Relaxed structures: Sr3AsBr3

In Sr3AsBr3, every Sr atom was replaced by Ca or Ba. Each began in the structure of Sr3AsBr3, and the atoms and the lattice relaxed within its symmetry.

Sr3AsBr3 (Pm-3m), relaxed in r2SCAN+D3(BJ) (our DFT code):
{"group": "Pm-3m", "cell": {"a": 6.217}, "sites": [["As", "1b", 0.5, 0.5, 0.5], ["Br", "3d", 0, 0, 0.5], ["Sr", "3c", 0, 0.5, 0.5]]}

Sr3AsBr3 (Pm-3m), relaxed in MS0 (VASP):
{"group": "Pm-3m", "cell": {"a": 6.283}, "sites": [["As", "1b", 0.5, 0.5, 0.5], ["Br", "3d", 0, 0, 0.5], ["Sr", "3c", 0, 0.5, 0.5]]}

Sr3AsBr3 (Pm-3m), relaxed in optB88-vdW (SIESTA):
{"group": "Pm-3m", "cell": {"a": 6.214}, "sites": [["As", "1b", 0.5, 0.5, 0.5], ["Br", "3d", 0, 0, 0.5], ["Sr", "3c", 0, 0.5, 0.5]]}

Ca3AsBr3 (Pm-3m), relaxed in r2SCAN+D3(BJ) (our DFT code):
{"group": "Pm-3m", "cell": {"a": 5.883}, "sites": [["As", "1b", 0.5, 0.5, 0.5], ["Br", "3d", 0, 0, 0.5], ["Ca", "3c", 0, 0.5, 0.5]]}

Ca3AsBr3 (Pm-3m), relaxed in MS0 (VASP):
{"group": "Pm-3m", "cell": {"a": 5.961}, "sites": [["As", "1b", 0.5, 0.5, 0.5], ["Br", "3d", 0, 0, 0.5], ["Ca", "3c", 0, 0.5, 0.5]]}

Ca3AsBr3 (Pm-3m), relaxed in optB88-vdW (SIESTA):
{"group": "Pm-3m", "cell": {"a": 5.899}, "sites": [["As", "1b", 0.5, 0.5, 0.5], ["Br", "3d", 0, 0, 0.5], ["Ca", "3c", 0, 0.5, 0.5]]}

Ba3AsBr3 (Pm-3m), relaxed in PBEsol (VASP):
{"group": "Pm-3m", "cell": {"a": 6.521}, "sites": [["As", "1b", 0.5, 0.5, 0.5], ["Ba", "3c", 0, 0.5, 0.5], ["Br", "3d", 0, 0, 0.5]]}

Ba3AsBr3 (Pm-3m), relaxed in LDA (Quantum ESPRESSO):
{"group": "Pm-3m", "cell": {"a": 6.446}, "sites": [["As", "1b", 0.5, 0.5, 0.5], ["Ba", "3c", 0, 0.5, 0.5], ["Br", "3d", 0, 0, 0.5]]}

Ba3AsBr3 (Pm-3m), relaxed in r2SCAN+D3(BJ) (our DFT code):
{"group": "Pm-3m", "cell": {"a": 6.583}, "sites": [["As", "1b", 0.5, 0.5, 0.5], ["Ba", "3c", 0, 0.5, 0.5], ["Br", "3d", 0, 0, 0.5]]}

Ba3AsBr3 (Pm-3m), relaxed in MS0 (VASP):
{"group": "Pm-3m", "cell": {"a": 6.629}, "sites": [["As", "1b", 0.5, 0.5, 0.5], ["Ba", "3c", 0, 0.5, 0.5], ["Br", "3d", 0, 0, 0.5]]}

Ba3AsBr3 (Pm-3m), relaxed in optB88-vdW (SIESTA):
{"group": "Pm-3m", "cell": {"a": 6.552}, "sites": [["As", "1b", 0.5, 0.5, 0.5], ["Ba", "3c", 0, 0.5, 0.5], ["Br", "3d", 0, 0, 0.5]]}

Ba3AsBr3 (Pm-3m), held on the lattice of Sr3AsBr3, relaxed in r2SCAN (our DFT code):
{"group": "Pm-3m", "cell": {"a": 6.254}, "sites": [["As", "1b", 0.5, 0.5, 0.5], ["Ba", "3c", 0, 0.5, 0.5], ["Br", "3d", 0, 0, 0.5]]}

Ba3AsBr3 (Pm-3m), held on the lattice of Sr3AsBr3, relaxed in PBEsol (VASP):
{"group": "Pm-3m", "cell": {"a": 6.187}, "sites": [["As", "1b", 0.5, 0.5, 0.5], ["Ba", "3c", 0, 0.5, 0.5], ["Br", "3d", 0, 0, 0.5]]}

Ba3AsBr3 (Pm-3m), held on the lattice of Sr3AsBr3, relaxed in LDA (Quantum ESPRESSO):
{"group": "Pm-3m", "cell": {"a": 6.087}, "sites": [["As", "1b", 0.5, 0.5, 0.5], ["Ba", "3c", 0, 0.5, 0.5], ["Br", "3d", 0, 0, 0.5]]}

Ba3AsBr3 (Pm-3m), held on the lattice of Sr3AsBr3, relaxed in r2SCAN+D3(BJ) (our DFT code):
{"group": "Pm-3m", "cell": {"a": 6.217}, "sites": [["As", "1b", 0.5, 0.5, 0.5], ["Ba", "3c", 0, 0.5, 0.5], ["Br", "3d", 0, 0, 0.5]]}

Ba3AsBr3 (Pm-3m), held on the lattice of Sr3AsBr3, relaxed in MS0 (VASP):
{"group": "Pm-3m", "cell": {"a": 6.284}, "sites": [["As", "1b", 0.5, 0.5, 0.5], ["Ba", "3c", 0, 0.5, 0.5], ["Br", "3d", 0, 0, 0.5]]}

Ba3AsBr3 (Pm-3m), held on the lattice of Sr3AsBr3, relaxed in optB88-vdW (SIESTA):
{"group": "Pm-3m", "cell": {"a": 6.214}, "sites": [["As", "1b", 0.5, 0.5, 0.5], ["Ba", "3c", 0, 0.5, 0.5], ["Br", "3d", 0, 0, 0.5]]}
